Computed properties of Y2AlCo2Ir (C2/m)

Y2AlCo2Ir was built from Y2FeCo3 (R-3m; itself a constructed crystal) by replacing Fe by Al, then replacing 33.3% of the Co by Ir in an ordered pattern.

We optimised the atoms and lattice with plane-wave r2SCAN in VASP, keeping the symmetry. For comparison we relaxed it with PBEsol (VASP), the machine-learned potential MACE-MPA-0 and SCAN+rVV10 (VASP).

Computing times, on virtual CPUs of a shared Intel Xeon server
Method | k-points | One run
r2SCAN (VASP) | 9×9×9 | not given
PBEsol (VASP) | 9×9×9 | not given
revTPSS (VASP) | 9×9×9 | not given
SCAN+rVV10 (VASP) | 9×9×9 | not given
MACE-MPA-0 | n/a | under 1 s on 1 CPU
PBEsol+DMFT (w2dynamics) | 8×8×8 | 8.7 min on 8 CPUs
One run is the wall time to compute the 6-atom cell from scratch, at fixed geometry with those k-points, plus any analysis of its bands, orbitals and charges, which differs between methods. DMFT's k-points and times are for primitive cells, which can have fewer atoms, and one run covers its bands and all the iterations of its loop.

The properties listed below are for a state with no moment on Co. Optical values are for the mean permittivity over polarisations, from direct transitions, broadened by 0.1 eV or more, and lack excitons, local fields and phonons. They have a k-mesh of their own (14×14×14), which can leave them a few per cent off. Free electrons have Gaussian fillings of 0.2 eV here, and an assumed damping of 0.1 eV. In tests on known metals, the reflectance of orange or red light was typically 5 points off, but up to 30 in coloured ones such as copper and gold. In tests on known crystals, the index and extinction at 193 nm were typically 0.1 off, and at times 0.6. SCAN+rVV10 is the meta-GGA SCAN with nonlocal correlation for dispersion forces.

Property | Method and value
Formation energy (eV/atom) | r2SCAN gives −0.472, PBEsol gives −0.530, MACE-MPA-0 gives −0.526, SCAN+rVV10 gives −0.543
Volume per atom (Å³) | r2SCAN gives 16.48, PBEsol gives 16.10, MACE-MPA-0 gives 16.87, SCAN+rVV10 gives 16.10
Reflectance at 589 nm (%) | r2SCAN gives 55.8, PBEsol gives 58.2
Refractive index at 589 nm | r2SCAN gives 3.06, PBEsol gives 3.21
Extinction coefficient at 193 nm | r2SCAN gives 1.72, PBEsol gives 1.71
Bulk modulus (GPa) | MACE-MPA-0 gives 119

It has no band gap in r2SCAN. Dynamical mean-field theory (PBEsol+DMFT in w2dynamics; U = 7.3 eV and J = 0.88 eV on Co d) describes the paramagnet at 600 K. Such results depend on U and J. The paramagnet is a Fermi liquid. It has a mass enhancement of 1.4 and no large unscreened d moment.

At 0 K, MACE-MPA-0 finds no imaginary vibration in a supercell of 48 atoms. Its r2SCAN energy of mixing from Y2AlCo3 and Y2AlIr3 in the R-3m structure is −26 meV/atom.

data_Y2AlCo2Ir
_symmetry_space_group_name_H-M 'C2/m'
_symmetry_Int_Tables_number 12
_cell_length_a 8.425
_cell_length_b 5.322
_cell_length_c 5.096
_cell_angle_alpha 90
_cell_angle_beta 120.06
_cell_angle_gamma 90
loop_
_atom_site_label
_atom_site_fract_x
_atom_site_fract_y
_atom_site_fract_z
Al1 0 0 0
Ir1 0 0 0.5
Co1 0.25 0.25 0
Y1 0.6248 0 0.3668